Relaxed structures: F-43m SiC(111)A on P63mc GaN(0001)B

4 cells of SiC(111)A on 4 of GaN(0001)B, with [1-10] along [11-20]; the film is strained by +3.5% and +3.5% in the plane and −0.7% along its normal. The learned potential PET-MAD placed the film on the substrate, for up to three pairs of terminations. DFT then relaxed up to 6 Å on each side of the interface, with the rest of the substrate held and the rest of the film rigid, and the same atoms of each slab alone.

The interface (36 C, 36 Ga, 36 N and 36 Si atoms), relaxed in r2SCAN+rVV10:
144
Lattice="6.3647 0 0 3.1824 5.512 0 0 0 57.6" pbc="T T F"
Ga 3.228 1.865 6.666
Ga 6.317 1.863 6.669
Ga 4.772 4.534 6.668
N 1.591 0.916 6.944
N 4.772 0.914 6.964
N 3.172 3.68 6.961
N 6.371 3.676 6.962
Ga 4.773 0.88 8.895
Ga 3.151 3.691 8.895
Ga 6.397 3.692 8.894
Ga 1.591 0.917 9.017
N 3.186 1.838 9.563
N 6.36 1.838 9.563
N 4.773 4.587 9.563
N 7.956 4.591 9.587
Ga 3.182 1.837 11.517
Ga 6.365 1.837 11.517
Ga 4.774 4.593 11.517
Ga 7.956 4.593 11.517
N 1.591 0.919 12.156
N 4.774 0.919 12.156
N 3.182 3.675 12.156
N 6.365 3.675 12.156
Ga 1.591 0.919 14.108
Ga 4.774 0.919 14.108
Ga 3.182 3.675 14.108
Ga 6.365 3.675 14.108
N 3.182 1.837 14.747
N 6.365 1.837 14.747
N 4.774 4.593 14.747
N 7.956 4.593 14.747
Ga 3.182 1.837 16.7
Ga 6.365 1.837 16.7
Ga 4.774 4.593 16.7
Ga 7.956 4.593 16.7
N 1.591 0.919 17.339
N 4.774 0.919 17.339
N 3.182 3.675 17.339
N 6.365 3.675 17.339
Ga 1.591 0.919 19.291
Ga 4.774 0.919 19.291
Ga 3.182 3.675 19.291
Ga 6.365 3.675 19.291
N 3.182 1.837 19.93
N 6.365 1.837 19.93
N 4.774 4.593 19.93
N 7.956 4.593 19.93
Ga 3.182 1.837 21.882
Ga 6.365 1.837 21.882
Ga 4.774 4.593 21.882
Ga 7.956 4.593 21.882
N 1.591 0.919 22.522
N 4.774 0.919 22.522
N 3.182 3.675 22.522
N 6.365 3.675 22.522
Ga 1.593 0.918 24.461
Ga 4.772 0.918 24.461
Ga 3.183 3.675 24.476
Ga 6.365 3.677 24.461
N 3.183 1.827 25.103
N 6.365 1.838 25.123
N 4.783 4.599 25.103
N 7.947 4.599 25.102
Ga 3.183 1.845 27.046
Ga 4.768 4.591 27.046
Ga 7.962 4.591 27.046
Ga 6.365 1.838 27.063
N 3.183 3.676 27.584
N 1.593 0.919 27.733
N 4.772 0.919 27.733
N 6.365 3.677 27.733
Si 1.57 0.932 29.552
Si 4.795 0.932 29.552
Ga 3.183 3.676 29.573
Si 6.365 3.651 29.552
C 3.183 0.001 30.089
C 6.365 0.083 30.12
C 4.845 2.716 30.12
C 7.885 2.716 30.12
Si 3.183 0.002 32.003
Si 6.365 0.018 32.001
Si 4.789 2.749 32.002
Si 7.942 2.749 32.002
C 3.183 1.839 32.599
C 6.365 1.839 32.642
C 4.774 4.595 32.599
C 7.957 4.595 32.599
Si 3.183 1.839 34.497
Si 6.365 1.839 34.512
Si 4.774 4.595 34.497
Si 7.956 4.595 34.497
C 1.591 0.92 35.108
C 4.774 0.92 35.108
C 3.183 3.676 35.108
C 6.365 3.676 35.108
Si 1.591 0.92 36.996
Si 4.774 0.92 36.996
Si 3.183 3.676 36.996
Si 6.365 3.676 36.996
C 3.183 0.002 37.603
C 6.365 0.002 37.603
C 4.774 2.758 37.603
C 7.956 2.758 37.603
Si 0 0.001 39.491
Si 3.183 0.001 39.491
Si 1.591 2.757 39.491
Si 4.774 2.757 39.491
C 3.183 1.839 40.098
C 6.365 1.839 40.098
C 4.774 4.595 40.098
C 7.956 4.595 40.098
Si 3.183 1.838 41.986
Si 6.365 1.838 41.986
Si 4.774 4.594 41.986
Si 7.956 4.594 41.986
C 1.591 0.92 42.592
C 4.774 0.92 42.592
C 3.183 3.676 42.592
C 6.365 3.676 42.592
Si 1.591 0.92 44.48
Si 4.774 0.92 44.48
Si 3.183 3.676 44.48
Si 6.365 3.676 44.48
C 3.183 0.002 45.087
C 6.365 0.002 45.087
C 4.774 2.758 45.087
C 7.956 2.758 45.087
Si 3.182 0.009 46.982
Si 6.364 0.001 46.953
Si 1.596 2.754 46.982
Si 4.767 2.755 46.982
C 6.364 1.827 47.531
C 4.763 4.601 47.531
C 7.964 4.6 47.532
C 3.182 1.84 47.708
Si 6.361 1.951 49.407
Si 4.868 4.537 49.406
Si 7.854 4.536 49.407
Si 3.179 1.838 49.739
C 6.36 3.676 49.92
C 1.473 0.854 50.083
C 4.885 0.852 50.081
C 3.178 3.805 50.084
Si 6.362 0.001 50.942

The strained slab of F-43m SiC(111)A alone (36 C and 36 Si atoms), relaxed in r2SCAN+rVV10:
72
Lattice="6.3647 0 0 3.1824 5.512 0 0 0 34.56" pbc="T T F"
Si 1.531 0.953 6.726
Si 4.831 0.952 6.725
Si 6.365 3.606 6.726
C 6.364 0.061 6.964
C 4.826 2.725 6.964
C 7.903 2.725 6.966
C 6.363 5.511 6.977
Si 1.606 2.764 8.846
Si 4.758 2.764 8.846
Si 3.182 5.495 8.846
Si 3.181 0 8.939
C 3.183 1.835 9.482
C 6.364 1.837 9.516
C 4.774 4.593 9.482
C 7.954 4.595 9.481
Si 3.182 1.838 11.385
Si 6.365 1.837 11.374
Si 4.773 4.593 11.386
Si 7.956 4.593 11.385
C 1.591 0.918 11.989
C 4.773 0.918 11.989
C 3.182 3.675 11.989
C 6.365 3.675 11.989
Si 1.591 0.918 13.877
Si 4.774 0.918 13.877
Si 3.182 3.674 13.877
Si 6.365 3.674 13.877
C 0 0 14.484
C 3.182 0 14.484
C 1.591 2.756 14.484
C 4.773 2.756 14.484
Si 1.591 2.755 16.372
Si 4.774 2.755 16.372
Si 3.182 5.511 16.372
Si 6.365 5.511 16.372
C 3.182 1.837 16.978
C 6.365 1.837 16.978
C 4.773 4.593 16.978
C 7.956 4.593 16.978
Si 3.182 1.837 18.866
Si 6.365 1.837 18.866
Si 4.774 4.593 18.866
Si 7.956 4.593 18.866
C 1.591 0.918 19.473
C 4.773 0.918 19.473
C 3.182 3.675 19.473
C 6.365 3.675 19.473
Si 1.591 0.918 21.361
Si 4.774 0.918 21.361
Si 3.182 3.674 21.361
Si 6.365 3.674 21.361
C 0 0 21.967
C 3.182 0 21.967
C 1.591 2.756 21.967
C 4.773 2.756 21.967
Si 9.546 5.511 23.834
Si 3.182 0.008 23.863
Si 1.596 2.752 23.863
Si 4.767 2.753 23.863
C 6.363 1.825 24.411
C 4.763 4.599 24.412
C 7.964 4.598 24.412
C 3.181 1.838 24.588
Si 6.361 1.95 26.287
Si 4.868 4.536 26.287
Si 7.853 4.534 26.288
Si 3.179 1.836 26.62
C 6.36 3.674 26.801
C 1.473 0.852 26.964
C 4.885 0.851 26.962
C 3.178 3.803 26.965
Si 6.361 0 27.823

The interface (36 C, 36 Ga, 36 N and 36 Si atoms), relaxed in r2SCAN+rVV10:
144
Lattice="6.3647 0 0 3.1824 5.512 0 0 0 60.48" pbc="T T F"
N 3.184 5.51 7.822
Ga 1.424 0.818 8.923
Ga 4.944 0.817 8.923
Ga 3.183 3.868 8.92
N 3.182 1.832 9.349
Ga 6.364 3.672 9.52
N 6.365 1.86 9.802
N 4.795 4.577 9.801
N 7.934 4.577 9.8
Ga 3.182 1.835 11.494
Ga 6.365 1.818 11.728
Ga 4.758 4.6 11.728
Ga 7.971 4.6 11.727
N 1.62 0.933 12.29
N 4.744 0.933 12.289
N 3.182 3.638 12.289
N 6.364 3.672 12.33
Ga 1.591 0.919 14.253
Ga 4.774 0.919 14.253
Ga 3.182 3.675 14.253
Ga 6.365 3.675 14.253
N 3.182 1.837 14.892
N 6.365 1.837 14.892
N 4.774 4.593 14.892
N 7.956 4.593 14.892
Ga 3.182 1.837 16.844
Ga 6.365 1.837 16.844
Ga 4.774 4.593 16.844
Ga 7.956 4.593 16.844
N 1.591 0.919 17.483
N 4.774 0.919 17.483
N 3.182 3.675 17.483
N 6.365 3.675 17.483
Ga 1.591 0.919 19.435
Ga 4.774 0.919 19.435
Ga 3.182 3.675 19.435
Ga 6.365 3.675 19.435
N 3.182 1.837 20.074
N 6.365 1.837 20.074
N 4.774 4.593 20.074
N 7.956 4.593 20.074
Ga 3.182 1.837 22.027
Ga 6.365 1.837 22.027
Ga 4.774 4.593 22.027
Ga 7.956 4.593 22.027
N 1.591 0.919 22.666
N 4.774 0.919 22.666
N 3.182 3.675 22.666
N 6.365 3.675 22.666
Ga 1.591 0.919 24.618
Ga 4.774 0.919 24.618
Ga 3.182 3.675 24.618
Ga 6.365 3.675 24.618
N 3.182 1.837 25.257
N 6.365 1.837 25.257
N 4.774 4.593 25.257
N 7.956 4.593 25.257
Ga 3.186 1.84 27.2
Ga 6.361 1.84 27.2
Ga 4.773 4.59 27.2
Ga 7.956 4.594 27.216
N 4.773 0.933 27.833
N 3.193 3.669 27.834
N 6.353 3.669 27.834
N 1.591 0.92 27.86
Ga 1.591 0.92 29.793
Ga 4.773 0.89 29.783
Ga 3.156 3.692 29.783
Ga 6.39 3.692 29.784
C 7.955 4.595 30.444
N 3.185 1.841 30.468
N 6.361 1.841 30.468
N 4.773 4.591 30.469
Si 3.178 1.837 32.249
Si 6.368 1.837 32.25
Si 4.772 4.599 32.251
Si 7.955 4.595 32.252
C 4.773 2.757 32.83
C 0.008 0.007 32.854
C 3.172 0.008 32.853
C 1.59 2.747 32.854
Si 0.004 0.005 34.746
Si 3.176 0.004 34.746
Si 1.59 2.752 34.746
Si 4.773 2.758 34.74
C 4.772 0.921 35.344
C 3.182 3.676 35.345
C 6.363 3.676 35.345
C 1.59 0.92 35.358
Si 1.59 0.921 37.242
Si 4.773 0.921 37.242
Si 3.181 3.677 37.242
Si 6.364 3.677 37.242
C 3.181 1.839 37.849
C 6.364 1.839 37.849
C 4.772 4.595 37.849
C 7.955 4.595 37.849
Si 3.181 1.84 39.737
Si 6.364 1.84 39.737
Si 4.773 4.596 39.737
Si 7.955 4.596 39.737
C 3.181 0.002 40.343
C 6.364 0.002 40.343
C 4.772 2.758 40.343
C 7.955 2.758 40.343
Si 3.181 0.003 42.231
Si 6.364 0.003 42.231
Si 4.773 2.759 42.231
Si 7.955 2.759 42.231
C 1.59 0.921 42.838
C 4.773 0.921 42.838
C 3.181 3.677 42.838
C 6.364 3.677 42.838
Si 1.59 0.921 44.726
Si 4.773 0.921 44.726
Si 3.181 3.677 44.726
Si 6.364 3.677 44.726
C 3.181 1.839 45.332
C 6.364 1.839 45.332
C 4.772 4.595 45.332
C 7.955 4.595 45.332
Si 3.181 1.84 47.22
Si 6.364 1.84 47.22
Si 4.773 4.596 47.22
Si 7.955 4.596 47.22
C 3.181 0.002 47.827
C 6.364 0.002 47.827
C 4.772 2.758 47.827
C 7.955 2.758 47.827
Si 3.18 0.003 49.705
Si 1.6 2.765 49.72
Si 4.76 2.764 49.719
Si 3.181 5.501 49.72
C 1.563 0.937 50.311
C 4.796 0.935 50.312
C 6.361 3.647 50.311
C 3.181 3.676 50.301
Si 1.852 0.768 52.184
Si 4.508 0.775 52.189
Si 6.356 3.971 52.19
Si 3.175 3.679 52.258
C 3.175 1.875 52.676
C 4.736 4.579 52.672
C 7.978 4.58 52.668

The strained slab of F-43m SiC(111)A alone (36 C and 36 Si atoms), relaxed in r2SCAN+rVV10:
72
Lattice="6.3647 0 0 3.1824 5.512 0 0 0 35.84" pbc="T T F"
C 6.361 3.675 7.144
Si 6.361 2.062 8.176
Si 4.964 4.482 8.177
Si 7.758 4.482 8.176
C 6.361 0 8.541
Si 3.179 1.838 8.737
C 3.179 0.042 8.971
C 1.624 2.735 8.971
C 4.734 2.736 8.971
Si 6.362 0.001 10.66
Si 3.179 0.005 10.834
Si 1.592 2.754 10.833
Si 4.766 2.754 10.833
C 1.574 0.911 11.395
C 4.785 0.911 11.395
C 3.179 3.692 11.395
C 6.362 3.675 11.409
Si 1.589 0.919 13.293
Si 4.771 0.919 13.293
Si 3.18 3.675 13.293
Si 6.362 3.675 13.293
C 3.18 1.837 13.899
C 6.362 1.837 13.899
C 4.771 4.593 13.899
C 7.953 4.593 13.899
Si 3.18 1.838 15.787
Si 6.362 1.838 15.787
Si 4.771 4.594 15.787
Si 7.953 4.594 15.787
C 3.18 0 16.394
C 6.362 0 16.394
C 4.771 2.756 16.394
C 7.953 2.756 16.394
Si 3.18 0.001 18.282
Si 6.362 0.001 18.282
Si 4.771 2.757 18.282
Si 7.953 2.757 18.282
C 1.589 0.919 18.888
C 4.771 0.919 18.888
C 3.18 3.675 18.888
C 6.362 3.675 18.888
Si 1.589 0.919 20.776
Si 4.771 0.919 20.776
Si 3.18 3.675 20.776
Si 6.362 3.675 20.776
C 3.18 1.837 21.383
C 6.362 1.837 21.383
C 4.771 4.593 21.383
C 7.953 4.593 21.383
Si 3.18 1.838 23.271
Si 6.362 1.838 23.271
Si 4.771 4.594 23.271
Si 7.953 4.594 23.271
C 3.18 0 23.878
C 6.362 0 23.878
C 4.771 2.756 23.878
C 7.953 2.756 23.878
Si 3.179 0.001 25.756
Si 1.599 2.763 25.771
Si 4.759 2.762 25.77
Si 3.179 5.499 25.771
C 1.561 0.935 26.361
C 4.795 0.933 26.362
C 6.36 3.645 26.362
C 3.179 3.674 26.351
Si 1.85 0.766 28.235
Si 4.506 0.773 28.24
Si 6.354 3.969 28.241
Si 3.173 3.677 28.309
C 3.173 1.873 28.727
C 4.734 4.577 28.723
C 7.976 4.578 28.719
